Relaxed structures: BaCaBeSb2

Hydrostatic pressure was applied to BaCaBeSb2. The atoms and the lattice relaxed at each pressure.

BaCaBeSb2 (Cmc21), relaxed in N12 (VASP):
{"group": "Cmc2_1", "cell": {"a": 4.516, "b": 17.694, "c": 7.204}, "sites": [["Ba", "4a", 0, 0.2059, 0.0036], ["Be", "4a", 0, 0.4201, 0.8835], ["Ca", "4a", 0, 0.0151, 0.7347], ["Sb", "4a", 0, 0.1496, 0.4649], ["Sb", "4a", 0, 0.4403, 0.5153]]}

BaCaBeSb2 (Cmc21), relaxed in AM05 (VASP):
{"group": "Cmc2_1", "cell": {"a": 4.518, "b": 17.743, "c": 7.283}, "sites": [["Ba", "4a", 0, 0.2059, 0.0051], ["Be", "4a", 0, 0.4191, 0.8809], ["Ca", "4a", 0, 0.0172, 0.7359], ["Sb", "4a", 0, 0.1499, 0.4626], ["Sb", "4a", 0, 0.4415, 0.5176]]}

BaCaBeSb2 (Cmc21), relaxed in r2SCAN+SOC (our DFT code):
{"group": "Cmc2_1", "cell": {"a": 4.556, "b": 17.974, "c": 7.359}, "sites": [["Ba", "4a", 0, 0.205, 0.0032], ["Be", "4a", 0, 0.4186, 0.8805], ["Ca", "4a", 0, 0.0174, 0.736], ["Sb", "4a", 0, 0.15, 0.4641], ["Sb", "4a", 0, 0.4425, 0.5182]]}

BaCaBeSb2 (Cmc21), relaxed in HSE06 (our DFT code):
{"group": "Cmc2_1", "cell": {"a": 4.542, "b": 17.92, "c": 7.358}, "sites": [["Ba", "4a", 0, 0.2054, 0.496], ["Be", "4a", 0, 0.419, 0.62], ["Ca", "4a", 0, 0.0179, 0.7635], ["Sb", "4a", 0, 0.1498, 0.0378], ["Sb", "4a", 0, 0.4424, 0.9808]]}

BaCaBeSb2 (Cmc21), relaxed in r2SCANh+SOC (our DFT code):
{"group": "Cmc2_1", "cell": {"a": 4.549, "b": 17.965, "c": 7.356}, "sites": [["Ba", "4a", 0, 0.2049, 0.0032], ["Be", "4a", 0, 0.4186, 0.8804], ["Ca", "4a", 0, 0.0176, 0.7361], ["Sb", "4a", 0, 0.15, 0.4639], ["Sb", "4a", 0, 0.4426, 0.5184]]}

BaCaBeSb2 (Cmc21), at 0.5 GPa, relaxed in r2SCAN (our DFT code):
{"group": "Cmc2_1", "cell": {"a": 4.544, "b": 17.92, "c": 7.314}, "sites": [["Ba", "4a", 0, 0.2051, 0.0014], ["Be", "4a", 0, 0.4185, 0.8812], ["Ca", "4a", 0, 0.0173, 0.7363], ["Sb", "4a", 0, 0.1502, 0.4648], ["Sb", "4a", 0, 0.4423, 0.5183]]}

BaCaBeSb2 (Cmc21), at 0.5 GPa, relaxed in PBEsol (our DFT code):
{"group": "Cmc2_1", "cell": {"a": 4.494, "b": 17.646, "c": 7.202}, "sites": [["Ba", "4a", 0, 0.2059, 0.0016], ["Be", "4a", 0, 0.4186, 0.8824], ["Ca", "4a", 0, 0.0172, 0.7362], ["Sb", "4a", 0, 0.1504, 0.4639], ["Sb", "4a", 0, 0.4414, 0.5178]]}

BaCaBeSb2 (Cmc21), at 0.5 GPa, relaxed in r2SCAN+SOC (our DFT code):
{"group": "Cmc2_1", "cell": {"a": 4.543, "b": 17.916, "c": 7.313}, "sites": [["Ba", "4a", 0, 0.2051, 0.4984], ["Be", "4a", 0, 0.4185, 0.6189], ["Ca", "4a", 0, 0.0173, 0.7637], ["Sb", "4a", 0, 0.1502, 0.0352], ["Sb", "4a", 0, 0.4423, 0.9818]]}

BaCaBeSb2 (Cmc21), at 0.5 GPa, relaxed in HSE06 (our DFT code):
{"group": "Cmc2_1", "cell": {"a": 4.53, "b": 17.864, "c": 7.311}, "sites": [["Ba", "4a", 0, 0.2054, 0.0021], ["Be", "4a", 0, 0.4189, 0.8808], ["Ca", "4a", 0, 0.0177, 0.7368], ["Sb", "4a", 0, 0.15, 0.4631], ["Sb", "4a", 0, 0.4421, 0.5192]]}

BaCaBeSb2 (Cmc21), at 0.5 GPa, relaxed in r2SCANh+SOC (our DFT code):
{"group": "Cmc2_1", "cell": {"a": 4.537, "b": 17.908, "c": 7.311}, "sites": [["Ba", "4a", 0, 0.205, 0.0016], ["Be", "4a", 0, 0.4184, 0.881], ["Ca", "4a", 0, 0.0174, 0.7364], ["Sb", "4a", 0, 0.1502, 0.4646], ["Sb", "4a", 0, 0.4424, 0.5184]]}

BaCaBeSb2 (Cmc21), at 1 GPa, relaxed in r2SCAN (our DFT code):
{"group": "Cmc2_1", "cell": {"a": 4.532, "b": 17.863, "c": 7.272}, "sites": [["Ba", "4a", 0, 0.2051, 0.9999], ["Be", "4a", 0, 0.4184, 0.8818], ["Ca", "4a", 0, 0.0171, 0.7365], ["Sb", "4a", 0, 0.1504, 0.4655], ["Sb", "4a", 0, 0.4421, 0.5182]]}

BaCaBeSb2 (Cmc21), at 1 GPa, relaxed in PBEsol (our DFT code):
{"group": "Cmc2_1", "cell": {"a": 4.483, "b": 17.591, "c": 7.159}, "sites": [["Ba", "4a", 0, 0.2059, 0.5001], ["Be", "4a", 0, 0.4185, 0.6167], ["Ca", "4a", 0, 0.017, 0.7636], ["Sb", "4a", 0, 0.1506, 0.0353], ["Sb", "4a", 0, 0.4411, 0.9823]]}

BaCaBeSb2 (Cmc21), at 1 GPa, relaxed in r2SCAN+SOC (our DFT code):
{"group": "Cmc2_1", "cell": {"a": 4.531, "b": 17.859, "c": 7.271}, "sites": [["Ba", "4a", 0, 0.2051, 0.4999], ["Be", "4a", 0, 0.4183, 0.6182], ["Ca", "4a", 0, 0.0171, 0.7635], ["Sb", "4a", 0, 0.1503, 0.0345], ["Sb", "4a", 0, 0.4421, 0.9818]]}

BaCaBeSb2 (Cmc21), at 1 GPa, relaxed in HSE06 (our DFT code):
{"group": "Cmc2_1", "cell": {"a": 4.518, "b": 17.809, "c": 7.268}, "sites": [["Ba", "4a", 0, 0.2055, 0.4995], ["Be", "4a", 0, 0.4187, 0.6185], ["Ca", "4a", 0, 0.0176, 0.763], ["Sb", "4a", 0, 0.1502, 0.0362], ["Sb", "4a", 0, 0.4419, 0.9809]]}

BaCaBeSb2 (Cmc21), at 1 GPa, relaxed in r2SCANh+SOC (our DFT code):
{"group": "Cmc2_1", "cell": {"a": 4.524, "b": 17.852, "c": 7.27}, "sites": [["Ba", "4a", 0, 0.205, 0.0002], ["Be", "4a", 0, 0.4183, 0.8816], ["Ca", "4a", 0, 0.0173, 0.7366], ["Sb", "4a", 0, 0.1504, 0.4653], ["Sb", "4a", 0, 0.4422, 0.5184]]}

BaCaBeSb2 (Cmc21), at 1.5 GPa, relaxed in r2SCAN (our DFT code):
{"group": "Cmc2_1", "cell": {"a": 4.52, "b": 17.808, "c": 7.234}, "sites": [["Ba", "4a", 0, 0.2052, 0.9987], ["Be", "4a", 0, 0.4183, 0.8824], ["Ca", "4a", 0, 0.017, 0.7367], ["Sb", "4a", 0, 0.1505, 0.4661], ["Sb", "4a", 0, 0.4419, 0.5181]]}

BaCaBeSb2 (Cmc21), at 1.5 GPa, relaxed in PBEsol (our DFT code):
{"group": "Cmc2_1", "cell": {"a": 4.473, "b": 17.537, "c": 7.118}, "sites": [["Ba", "4a", 0, 0.206, 0.5015], ["Be", "4a", 0, 0.4184, 0.6158], ["Ca", "4a", 0, 0.0168, 0.7635], ["Sb", "4a", 0, 0.1508, 0.0347], ["Sb", "4a", 0, 0.4409, 0.9826]]}

BaCaBeSb2 (Cmc21), at 1.5 GPa, relaxed in r2SCAN+SOC (our DFT code):
{"group": "Cmc2_1", "cell": {"a": 4.519, "b": 17.804, "c": 7.233}, "sites": [["Ba", "4a", 0, 0.2052, 0.9988], ["Be", "4a", 0, 0.4182, 0.8823], ["Ca", "4a", 0, 0.017, 0.7367], ["Sb", "4a", 0, 0.1505, 0.4661], ["Sb", "4a", 0, 0.4419, 0.5181]]}

BaCaBeSb2 (Cmc21), at 1.5 GPa, relaxed in HSE06 (our DFT code):
{"group": "Cmc2_1", "cell": {"a": 4.506, "b": 17.756, "c": 7.228}, "sites": [["Ba", "4a", 0, 0.2055, 0.9992], ["Be", "4a", 0, 0.4186, 0.8822], ["Ca", "4a", 0, 0.0174, 0.7371], ["Sb", "4a", 0, 0.1504, 0.4645], ["Sb", "4a", 0, 0.4417, 0.5191]]}

BaCaBeSb2 (Cmc21), at 1.5 GPa, relaxed in r2SCANh+SOC (our DFT code):
{"group": "Cmc2_1", "cell": {"a": 4.513, "b": 17.798, "c": 7.232}, "sites": [["Ba", "4a", 0, 0.2051, 0.5011], ["Be", "4a", 0, 0.4182, 0.6178], ["Ca", "4a", 0, 0.0172, 0.7632], ["Sb", "4a", 0, 0.1505, 0.0341], ["Sb", "4a", 0, 0.442, 0.9817]]}

BaCaBeSb2 (Cmc21), at 2 GPa, relaxed in r2SCAN (our DFT code):
{"group": "Cmc2_1", "cell": {"a": 4.508, "b": 17.754, "c": 7.198}, "sites": [["Ba", "4a", 0, 0.2053, 0.9976], ["Be", "4a", 0, 0.4182, 0.8829], ["Ca", "4a", 0, 0.0169, 0.7369], ["Sb", "4a", 0, 0.1506, 0.4666], ["Sb", "4a", 0, 0.4417, 0.5181]]}

BaCaBeSb2 (Cmc21), at 2 GPa, relaxed in PBEsol (our DFT code):
{"group": "Cmc2_1", "cell": {"a": 4.463, "b": 17.484, "c": 7.081}, "sites": [["Ba", "4a", 0, 0.2061, 0.9973], ["Be", "4a", 0, 0.4183, 0.885], ["Ca", "4a", 0, 0.0166, 0.7367], ["Sb", "4a", 0, 0.1509, 0.4659], ["Sb", "4a", 0, 0.4407, 0.5172]]}

BaCaBeSb2 (Cmc21), at 2 GPa, relaxed in N12 (VASP):
{"group": "Cmc2_1", "cell": {"a": 4.472, "b": 17.471, "c": 7.029}, "sites": [["Ba", "4a", 0, 0.2063, 0.9972], ["Be", "4a", 0, 0.4196, 0.8877], ["Ca", "4a", 0, 0.0143, 0.7352], ["Sb", "4a", 0, 0.1503, 0.4679], ["Sb", "4a", 0, 0.4393, 0.514]]}

BaCaBeSb2 (Cmc21), at 2 GPa, relaxed in AM05 (VASP):
{"group": "Cmc2_1", "cell": {"a": 4.474, "b": 17.524, "c": 7.106}, "sites": [["Ba", "4a", 0, 0.2061, 0.5017], ["Be", "4a", 0, 0.4186, 0.6153], ["Ca", "4a", 0, 0.0163, 0.7635], ["Sb", "4a", 0, 0.1506, 0.0344], ["Sb", "4a", 0, 0.4405, 0.9831]]}

BaCaBeSb2 (Cmc21), at 2 GPa, relaxed in r2SCAN+SOC (our DFT code):
{"group": "Cmc2_1", "cell": {"a": 4.507, "b": 17.751, "c": 7.197}, "sites": [["Ba", "4a", 0, 0.2053, 0.9977], ["Be", "4a", 0, 0.4181, 0.8829], ["Ca", "4a", 0, 0.0169, 0.7368], ["Sb", "4a", 0, 0.1506, 0.4666], ["Sb", "4a", 0, 0.4417, 0.518]]}

BaCaBeSb2 (Cmc21), at 2 GPa, relaxed in HSE06 (our DFT code):
{"group": "Cmc2_1", "cell": {"a": 4.495, "b": 17.704, "c": 7.191}, "sites": [["Ba", "4a", 0, 0.2056, 0.5021], ["Be", "4a", 0, 0.4185, 0.6172], ["Ca", "4a", 0, 0.0173, 0.7627], ["Sb", "4a", 0, 0.1505, 0.0349], ["Sb", "4a", 0, 0.4415, 0.9811]]}

BaCaBeSb2 (Cmc21), at 2 GPa, relaxed in r2SCANh+SOC (our DFT code):
{"group": "Cmc2_1", "cell": {"a": 4.502, "b": 17.746, "c": 7.196}, "sites": [["Ba", "4a", 0, 0.2052, 0.5022], ["Be", "4a", 0, 0.4181, 0.6173], ["Ca", "4a", 0, 0.017, 0.7631], ["Sb", "4a", 0, 0.1507, 0.0336], ["Sb", "4a", 0, 0.4418, 0.9818]]}
